Relaxed surfaces of BaPd3Si (Imma)

Miller indices refer to the conventional cell with roughly a = 5.9 Å, b = 9.5 Å, c = 7.7 Å. A slab's termination, or an adsorbate's site, needn't be the most stable one. Unless it was free, the lattice is the bulk crystal's, which may come from another functional.

A (011) slab (4 Ba, 12 Pd and 4 Si atoms), relaxed in RPBE with the first 14 atoms held:
20
Lattice="6.0079 0 0 3.0039 6.1346 0 0 0 26.6302" pbc="T T F"
Ba 3.004 5.777 6.717
Pd 1.431 2.671 7.307
Pd 4.577 2.671 7.307
Pd 6.008 5.065 7.655
Si 3.004 1.329 8.496
Pd 3.004 3.646 9.449
Pd 4.506 5.984 9.759
Pd 7.51 5.984 9.759
Ba 6.008 2.932 10.356
Si 3.004 5.087 11.495
Ba 3.004 1.108 12.635
Pd 4.506 4.19 13.232
Pd 7.51 4.19 13.232
Pd 6.008 0.4 13.52
Si 6.008 2.72 14.505
Pd 6.008 5.042 15.385
Pd 1.465 1.192 15.748
Pd 4.543 1.192 15.748
Ba 3.004 4.212 16.477
Si 3.004 0.323 17.344

A (011) slab (4 Ba, 12 Pd and 4 Si atoms), relaxed in RPBE with the first 12 atoms held:
20
Lattice="6.0079 0 0 3.0039 6.1346 0 0 0 26.6302" pbc="T T F"
Si 3.004 0.299 6.783
Ba 3.004 4.203 7.655
Pd 1.474 1.178 8.384
Pd 4.534 1.178 8.384
Pd 6.008 5.019 8.742
Si 6.008 2.693 9.642
Pd 6.008 0.4 10.611
Pd 4.506 4.19 10.899
Pd 7.51 4.19 10.899
Ba 3.004 1.108 11.495
Si 3.004 5.087 12.635
Ba 6.008 2.932 13.775
Pd 4.521 6.022 14.313
Pd 7.495 6.022 14.313
Pd 3.004 3.691 14.688
Si 3.004 1.367 15.627
Pd 6.008 5.104 16.431
Pd 1.434 2.715 16.823
Pd 4.574 2.715 16.823
Ba 3.004 5.828 17.382

A (011) slab with H added as an adsorbate (4 Ba, 1 H, 12 Pd and 4 Si atoms), relaxed in RPBE with the first 12 atoms held:
21
Lattice="6.0079 0 0 3.0039 6.1346 0 0 0 26.6302" pbc="T T F"
Si 3.004 0.299 6.783
Ba 3.004 4.203 7.655
Pd 1.474 1.178 8.384
Pd 4.534 1.178 8.384
Pd 6.008 5.019 8.742
Si 6.008 2.693 9.642
Pd 6.008 0.4 10.611
Pd 4.506 4.19 10.899
Pd 7.51 4.19 10.899
Ba 3.004 1.108 11.495
Si 3.004 5.087 12.635
Ba 6.008 2.932 13.775
Pd 4.479 5.995 14.376
Pd 7.536 5.994 14.376
Pd 3.004 3.628 14.661
Si 3.004 1.298 15.637
Pd 6.007 5.078 16.505
Pd 1.467 2.712 16.84
Pd 4.541 2.711 16.84
Ba 3.004 5.801 17.384
H 6.008 3.591 17.648

A (011) slab with H added as an adsorbate (4 Ba, 1 H, 12 Pd and 4 Si atoms), relaxed in RPBE with the first 14 atoms held:
21
Lattice="6.0079 0 0 3.0039 6.1346 0 0 0 26.6302" pbc="T T F"
Ba 3.004 5.777 6.717
Pd 1.431 2.671 7.307
Pd 4.577 2.671 7.307
Pd 6.008 5.065 7.655
Si 3.004 1.329 8.496
Pd 3.004 3.646 9.449
Pd 4.506 5.984 9.759
Pd 7.51 5.984 9.759
Ba 6.008 2.932 10.356
Si 3.004 5.087 11.495
Ba 3.004 1.108 12.635
Pd 4.506 4.19 13.232
Pd 7.51 4.19 13.232
Pd 6.008 0.4 13.52
Si 6.008 2.706 14.486
Pd 6.007 4.973 15.437
Pd 1.43 1.166 15.762
Pd 4.577 1.166 15.762
Ba 3.005 4.183 16.411
Si 3.005 0.346 17.281
H 3.002 0.226 18.796

A (011) slab with CO added as an adsorbate (4 Ba, 1 C, 1 O, 12 Pd and 4 Si atoms), relaxed in RPBE with the first 12 atoms held:
22
Lattice="6.0079 0 0 3.0039 6.1346 0 0 0 26.6302" pbc="T T F"
Si 3.004 0.299 6.783
Ba 3.004 4.203 7.655
Pd 1.474 1.178 8.384
Pd 4.534 1.178 8.384
Pd 6.008 5.019 8.742
Si 6.008 2.693 9.642
Pd 6.008 0.4 10.611
Pd 4.506 4.19 10.899
Pd 7.51 4.19 10.899
Ba 3.004 1.108 11.495
Si 3.004 5.087 12.635
Ba 6.008 2.932 13.775
Pd 4.455 5.99 14.422
Pd 7.562 5.991 14.421
Pd 3.004 3.613 14.683
Si 3.004 1.295 15.645
Pd 6.009 5.093 16.56
Pd 1.409 2.749 16.819
Pd 4.598 2.751 16.819
Ba 3.005 5.83 17.498
C 6.008 3.665 18.119
O 6.008 3.79 19.318
